Relaxed structures: F-43m CdSe(110) on Pnma LaYO3(001)

2 cells of CdSe(110) on 1 of LaYO3(001), with [001] along [100]; the film is strained by −0.6% and −1.8% in the plane and +1.1% along its normal. The learned potential PET-MAD placed the film on the substrate, for up to three pairs of terminations. DFT then relaxed up to 6 Å on each side of the interface, with the rest of the substrate held and the rest of the film rigid, and the same atoms of each slab alone.

The interface (22 Cd, 14 La, 42 O, 22 Se and 14 Y atoms), relaxed in r2SCAN+rVV10:
114
Lattice="6.0746 0 0 0 8.4871 0 0 0 56" pbc="T T F"
O 2.26 0.183 6.524
O 2.263 4.059 6.527
O 0.551 6.366 6.936
La 2.94 6.367 7.051
La 3.257 2.121 7.231
Y 0.226 4.265 7.386
Y 0.224 8.466 7.386
O 5.654 2.121 7.528
O 4.309 4.893 8.424
O 4.305 7.842 8.417
O 1.014 4.527 9.344
O 1.011 8.207 9.344
O 2.721 2.122 9.47
La 5.748 6.364 10.105
Y 3.072 4.263 10.201
Y 3.071 8.466 10.202
La 0.363 2.122 10.38
O 3.391 6.366 10.986
O 4.896 0.587 11.359
O 4.896 3.657 11.359
O 1.859 0.587 12.041
O 1.859 3.657 12.041
O 0.364 6.365 12.403
La 3.339 2.122 13.074
Y 0 0 13.167
Y 0 4.244 13.167
La 2.735 6.365 13.26
O 5.711 2.122 13.93
O 4.215 4.83 14.293
O 4.215 7.901 14.293
O 1.178 4.83 14.974
O 1.178 7.901 14.974
O 2.674 2.122 15.337
La 5.772 6.365 16.007
Y 3.037 0 16.101
Y 3.037 4.244 16.101
La 0.302 2.122 16.194
O 3.401 6.365 16.864
O 4.896 0.587 17.227
O 4.896 3.657 17.227
O 1.859 0.587 17.908
O 1.859 3.657 17.908
O 0.364 6.365 18.271
La 3.339 2.122 18.941
Y 0 0 19.034
Y 0 4.244 19.034
La 2.735 6.365 19.127
O 5.711 2.122 19.798
O 4.215 4.83 20.16
O 4.215 7.901 20.16
O 1.244 4.842 20.799
O 1.235 7.91 20.829
O 2.708 2.108 21.238
La 5.768 6.362 21.836
Y 3.062 0.003 22.024
La 0.35 2.108 22.003
Y 3.042 4.228 21.997
O 5.091 3.864 22.793
O 3.386 6.349 22.776
O 5.129 0.316 22.852
O 1.767 3.53 23.798
O 1.984 0.541 23.975
O 0.393 6.336 24.226
Y 5.861 4.244 24.74
Y 5.974 8.473 24.773
La 2.767 6.35 25.024
La 2.97 2.275 25.311
O 5.371 2.083 25.397
O 3.884 4.46 25.598
O 4.345 7.692 26.011
Se 1.377 0.119 27.445
Se 1.055 4.552 27.438
Cd 5.832 2.202 27.58
Cd 5.441 6.69 27.562
Se 4.131 2.288 29.568
Cd 2.567 4.424 29.58
Cd 2.621 0.123 29.744
Se 4.149 6.496 29.806
Cd 5.568 2.304 31.8
Se 1.149 4.349 31.819
Se 1.084 0.193 31.866
Cd 5.721 6.486 31.912
Cd 2.596 0.149 34.025
Se 4.152 2.271 34.025
Cd 2.596 4.393 34.025
Se 4.152 6.515 34.025
Se 1.115 0.149 36.21
Cd 5.633 2.271 36.21
Se 1.115 4.393 36.21
Cd 5.633 6.514 36.21
Cd 2.596 0.149 38.395
Se 4.152 2.271 38.395
Cd 2.596 4.393 38.395
Se 4.152 6.515 38.395
Se 1.115 0.149 40.58
Cd 5.633 2.271 40.581
Se 1.115 4.393 40.58
Cd 5.633 6.514 40.581
Cd 2.596 0.149 42.766
Se 4.152 2.271 42.765
Cd 2.596 4.393 42.766
Se 4.152 6.515 42.765
Cd 5.681 2.281 44.892
Cd 5.681 6.524 44.892
Se 1.165 0.16 44.987
Se 1.165 4.403 44.987
Se 4.16 2.291 47.059
Se 4.16 6.535 47.059
Cd 2.601 0.169 47.257
Cd 2.601 4.412 47.257
Cd 0.033 2.292 48.752
Cd 0.033 6.536 48.752
Se 1.277 0.17 49.509
Se 1.277 4.413 49.509

The strained slab of F-43m CdSe(110) alone (22 Cd and 22 Se atoms), relaxed in r2SCAN+rVV10:
44
Lattice="6.0746 0 0 0 8.4871 0 0 0 35.84" pbc="T T F"
Se 1.246 0.14 6.807
Se 1.246 4.383 6.807
Cd 0.001 2.263 7.564
Cd 0.001 6.506 7.564
Cd 2.571 0.139 9.058
Cd 2.571 4.384 9.059
Se 4.127 2.262 9.257
Se 4.129 6.505 9.258
Se 1.133 0.131 11.327
Se 1.133 4.374 11.328
Cd 5.649 2.251 11.422
Cd 5.65 6.495 11.422
Cd 2.564 0.12 13.55
Se 4.12 2.242 13.549
Cd 2.564 4.363 13.55
Se 4.12 6.485 13.549
Se 1.083 0.12 15.735
Cd 5.601 2.241 15.735
Se 1.083 4.364 15.735
Cd 5.601 6.485 15.735
Cd 2.564 0.12 17.92
Se 4.12 2.242 17.919
Cd 2.564 4.363 17.92
Se 4.12 6.485 17.919
Se 1.083 0.12 20.105
Cd 5.601 2.241 20.105
Se 1.083 4.364 20.105
Cd 5.601 6.485 20.105
Cd 2.564 0.12 22.29
Se 4.12 2.242 22.29
Cd 2.564 4.363 22.29
Se 4.12 6.485 22.29
Cd 5.649 2.251 24.417
Cd 5.649 6.495 24.417
Se 1.133 0.13 24.512
Se 1.133 4.374 24.512
Se 4.128 2.261 26.583
Se 4.128 6.505 26.583
Cd 2.569 0.139 26.781
Cd 2.569 4.383 26.781
Cd 0 2.263 28.276
Cd 0 6.506 28.276
Se 1.245 0.14 29.033
Se 1.245 4.384 29.033
